Relaxed crystal structures

Mn3WN4 (Pmn21), relaxed in r2SCAN:
{"group": "Pmn2_1", "cell": {"a": 6.602, "b": 5.691, "c": 5.395}, "sites": [["W", "2a", 0, 0.8308, 0], ["Mn", "2a", 0, 0.1623, 0.4943], ["Mn", "4b", 0.2467, 0.3332, 0.9976], ["N", "2a", 0, 0.8279, 0.3477], ["N", "2a", 0, 0.1419, 0.8817], ["N", "4b", 0.2663, 0.3229, 0.3826]]}

La3SiN4 (I4/mcm), relaxed in r2SCAN:
{"group": "I4/mcm", "cell": {"a": 6.695, "c": 11.293}, "sites": [["La", "4a", 0, 0, 0.25], ["La", "8h", 0.6702, 0.1702, 0], ["Si", "4b", 0, 0.5, 0.25], ["N", "16l", 0.1434, 0.6434, 0.1485]]}

Ce3SiN4 (I4/mcm), relaxed in r2SCAN:
{"group": "I4/mcm", "cell": {"a": 6.547, "c": 11.119}, "sites": [["Ce", "4a", 0, 0, 0.25], ["Ce", "8h", 0.6704, 0.1704, 0], ["Si", "4b", 0, 0.5, 0.25], ["N", "16l", 0.1448, 0.6448, 0.1464]]}

Pa3SbN4 (P4/mmm), relaxed in r2SCAN:
{"group": "P4/mmm", "cell": {"a": 3.892, "c": 8.986}, "sites": [["Pa", "1a", 0, 0, 0], ["Pa", "2h", 0.5, 0.5, 0.2745], ["Sb", "1b", 0, 0, 0.5], ["N", "4i", 0, 0.5, 0.1543]]}

Pa3SbN4 (R-3m), relaxed in r2SCAN:
{"group": "R-3m", "cell": {"a": 3.89, "c": 31.431}, "sites": [["Pa", "3a", 0, 0, 0], ["Pa", "6c", 0, 0, 0.2392], ["Sb", "3b", 0, 0, 0.5], ["N", "6c", 0, 0, 0.0785], ["N", "6c", 0, 0, 0.3073]]}

Pa3AsN4 (R-3m), relaxed in r2SCAN:
{"group": "R-3m", "cell": {"a": 3.87, "c": 29.936}, "sites": [["Pa", "3a", 0, 0, 0], ["Pa", "6c", 0, 0, 0.2338], ["As", "3b", 0, 0, 0.5], ["N", "6c", 0, 0, 0.0825], ["N", "6c", 0, 0, 0.3057]]}

Pa3AsN4 (R-3m), relaxed in r2SCAN:
{"group": "R-3m", "cell": {"a": 3.877, "c": 60.218}, "sites": [["Pa", "6c", 0, 0, 0.3089], ["Pa", "6c", 0, 0, 0.425], ["Pa", "6c", 0, 0, 0.1912], ["As", "6c", 0, 0, 0.0552], ["N", "6c", 0, 0, 0.3471], ["N", "6c", 0, 0, 0.4591], ["N", "6c", 0, 0, 0.2358], ["N", "6c", 0, 0, 0.1535]]}

Pa3N4Te (R-3m), relaxed in r2SCAN:
{"group": "R-3m", "cell": {"a": 3.885, "c": 31.865}, "sites": [["Pa", "3a", 0, 0, 0], ["Pa", "6c", 0, 0, 0.2407], ["Te", "3b", 0, 0, 0.5], ["N", "6c", 0, 0, 0.0784], ["N", "6c", 0, 0, 0.3077]]}

Pa3AsN4 (P4/mmm), relaxed in r2SCAN:
{"group": "P4/mmm", "cell": {"a": 3.843, "c": 8.749}, "sites": [["Pa", "1a", 0, 0, 0], ["Pa", "2h", 0.5, 0.5, 0.2856], ["As", "1b", 0, 0, 0.5], ["N", "4i", 0, 0.5, 0.1594]]}

Pa3AsN4 (Cmcm), relaxed in r2SCAN:
{"group": "Cmcm", "cell": {"a": 3.931, "b": 17.841, "c": 7.683}, "sites": [["Pa", "4c", 0, 0.0027, 0.25], ["Pa", "8f", 0, 0.3613, 0.0058], ["As", "4c", 0, 0.767, 0.25], ["N", "4c", 0, 0.4263, 0.25], ["N", "4c", 0, 0.5806, 0.25], ["N", "8f", 0, 0.0787, 0.002]]}
